Relaxed surfaces of Zn2FI3 (Cmc21)

Miller indices refer to the conventional cell with roughly a = 7.8 Å, b = 16.2 Å, c = 7.1 Å. A slab's termination, or an adsorbate's site, needn't be the most stable one. Unless it was free, the lattice is the bulk crystal's, which may come from another functional.

A (010) slab (4 F, 12 I and 8 Zn atoms), relaxed in r2SCAN:
24
Lattice="6.9946 0 0 0 7.7064 0 0 0 27.2706" pbc="T T F"
I 2.64 0 7.14
F 3.061 3.853 7.959
I 6.117 1.935 8.415
I 6.117 5.772 8.415
Zn 3.504 2.062 8.583
Zn 3.504 5.644 8.583
Zn 0.007 2.062 10.856
Zn 0.007 5.644 10.856
I 2.619 1.935 11.024
I 2.619 5.772 11.024
F 6.558 3.853 11.481
I 6.137 0 12.299
I 2.64 3.853 14.971
F 3.061 0 15.79
I 6.117 1.919 16.247
I 6.117 5.788 16.247
Zn 3.504 1.791 16.415
Zn 3.504 5.916 16.415
Zn 0.007 1.791 18.687
Zn 0.007 5.916 18.687
I 2.619 1.919 18.855
I 2.619 5.788 18.855
F 6.558 0 19.311
I 6.137 3.853 20.13

A (001) slab (4 F, 12 I and 8 Zn atoms), relaxed in r2SCAN with the first 8 atoms held:
24
Lattice="7.7064 0 0 3.8532 7.8313 0 0 0 28.2693" pbc="T T F"
Zn 1.791 1.136 11.522
Zn 5.916 1.136 11.522
I 1.919 1.304 14.135
I 5.788 1.304 14.135
I 7.706 5.252 14.155
F 3.853 6.07 14.576
Zn 5.644 6.695 15.019
Zn 9.769 6.695 15.019
I 7.709 6.955 6.755
I 7.709 1.388 7.628
F 3.856 6.023 7.617
Zn 5.415 7.124 8.092
Zn 10.003 7.124 8.093
I 3.853 2.51 10.536
I 5.783 6.535 10.603
I 9.635 6.534 10.604
F 7.706 1.787 11.157
F 7.704 1.806 17.089
I 5.785 6.61 17.637
I 9.628 6.606 17.638
I 3.851 2.647 18.076
Zn 1.56 1.294 18.166
Zn 6.143 1.291 18.165
I 7.704 1.671 20.28

A (130) slab (6 F, 18 I and 12 Zn atoms), relaxed in r2SCAN with the first 14 atoms held:
36
Lattice="6.9946 0 0 0 13.9626 0 0 0 27.2365" pbc="T T F"
I 6.117 3.119 11.462
I 2.619 12.415 11.452
Zn 3.504 3.13 11.673
F 3.061 4.963 12.16
I 2.619 1.656 13.622
Zn 0.007 1.856 13.555
I 6.117 6.296 13.615
I 2.64 8.612 13.644
I 6.137 13.301 13.593
Zn 3.504 6.096 13.682
F 6.558 2.988 15.076
Zn 0.007 4.821 15.563
I 2.619 4.832 15.774
I 6.117 9.499 15.785
I 5.107 10.502 7.139
F 2.614 12.9 8.144
Zn 2.891 11.041 8.261
I 1.56 8.989 8.736
I 6.068 13.883 9.135
I 2.596 2.448 9.308
Zn 6.045 9.465 9.446
Zn 3.482 0.036 9.532
I 4.978 7.302 10.039
F 6.23 10.848 10.791
Zn 6.952 12.576 11.225
Zn 3.455 9.337 16.011
F 2.733 11.066 16.446
I 1.48 0.65 17.197
Zn 6.979 7.916 17.704
Zn 2.547 12.449 17.79
I 6.093 5.503 17.928
I 2.57 8.03 18.102
I 5.058 12.925 18.5
Zn 6.388 10.872 18.976
F 6.111 9.014 19.092
I 1.61 11.411 20.097
